Relaxed crystal structures

HfTaCN (R3m), relaxed in r2SCAN:
{"group": "R3m", "cell": {"a": 3.18, "c": 15.665}, "sites": [["Hf", "3a", 0, 0, 0], ["Ta", "3a", 0, 0, 0.4933], ["C", "3a", 0, 0, 0.7495], ["N", "3a", 0, 0, 0.2449]]}

HfZr2CdB4 (P-6m2), relaxed in r2SCAN:
{"group": "P-6m2", "cell": {"a": 3.169, "c": 12.129}, "sites": [["Hf", "1a", 0, 0, 0], ["Zr", "2g", 0, 0, 0.2845], ["B", "2h", "1/3", "2/3", 0.1427], ["B", "2i", "2/3", "1/3", 0.1431], ["Cd", "1d", "1/3", "2/3", 0.5]]}

Hf3HgB4 (P-6m2), relaxed in r2SCAN:
{"group": "P-6m2", "cell": {"a": 3.168, "c": 11.732}, "sites": [["Hf", "1a", 0, 0, 0], ["Hf", "2g", 0, 0, 0.2897], ["B", "2h", "1/3", "2/3", 0.1478], ["B", "2i", "2/3", "1/3", 0.1489], ["Hg", "1d", "1/3", "2/3", 0.5]]}

MgHfCdB3 (P-3m1), relaxed in r2SCAN:
{"group": "P-3m1", "cell": {"a": 3.132, "c": 17.8}, "sites": [["Hf", "2c", 0, 0, 0.0972], ["Mg", "2c", 0, 0, 0.2915], ["B", "2d", "1/3", "2/3", 0.0001], ["B", "2d", "1/3", "2/3", 0.1954], ["B", "2d", "1/3", "2/3", 0.8049], ["Cd", "2d", "1/3", "2/3", 0.4293]]}

Hf3ZnB4 (P-6m2), relaxed in r2SCAN:
{"group": "P-6m2", "cell": {"a": 3.142, "c": 11.521}, "sites": [["Hf", "1a", 0, 0, 0], ["Hf", "2g", 0, 0, 0.2976], ["B", "2h", "1/3", "2/3", 0.1512], ["B", "2i", "2/3", "1/3", 0.1522], ["Zn", "1d", "1/3", "2/3", 0.5]]}

Hf2TaAuB4 (P-6m2), relaxed in r2SCAN:
{"group": "P-6m2", "cell": {"a": 3.147, "c": 11.202}, "sites": [["Ta", "1a", 0, 0, 0], ["Hf", "2g", 0, 0, 0.2951], ["B", "2h", "1/3", "2/3", 0.1457], ["B", "2i", "2/3", "1/3", 0.1479], ["Au", "1d", "1/3", "2/3", 0.5]]}

Hf3HgB4 (R-3m), relaxed in r2SCAN:
{"group": "R-3m", "cell": {"a": 3.167, "c": 35.14}, "sites": [["Hf", "3a", 0, 0, 0], ["Hf", "6c", 0, 0, 0.0968], ["B", "6c", 0, 0, 0.3827], ["B", "6c", 0, 0, 0.7163], ["Hg", "3b", 0, 0, 0.5]]}

Hf2ZrHgB4 (P-6m2), relaxed in r2SCAN:
{"group": "P-6m2", "cell": {"a": 3.181, "c": 11.798}, "sites": [["Zr", "1a", 0, 0, 0], ["Hf", "2g", 0, 0, 0.2912], ["B", "2h", "1/3", "2/3", 0.1509], ["B", "2i", "2/3", "1/3", 0.1521], ["Hg", "1d", "1/3", "2/3", 0.5]]}

Hf3HgB4 (Pmmm), relaxed in r2SCAN:
{"group": "Pmmm", "cell": {"a": 3.434, "b": 3.144, "c": 9.348}, "sites": [["Hf", "1a", 0, 0, 0], ["Hf", "2r", 0, 0.5, 0.2911], ["B", "2t", 0.5, 0.5, 0.1019], ["B", "2s", 0.5, 0, 0.1919], ["Hg", "1d", 0.5, 0, 0.5]]}

Hf3HgB4 (P-6m2), relaxed in r2SCAN:
{"group": "P-6m2", "cell": {"a": 3.163, "c": 23.492}, "sites": [["Hf", "2g", 0, 0, 0.0712], ["Hf", "2i", "2/3", "1/3", 0.2811], ["Hf", "2i", "2/3", "1/3", 0.4259], ["Hg", "2h", "1/3", "2/3", 0.1764], ["B", "1c", "1/3", "2/3", 0], ["B", "1e", "2/3", "1/3", 0], ["B", "2g", 0, 0, 0.3519], ["B", "2h", "1/3", "2/3", 0.3523], ["B", "1b", 0, 0, 0.5], ["B", "1d", "1/3", "2/3", 0.5]]}
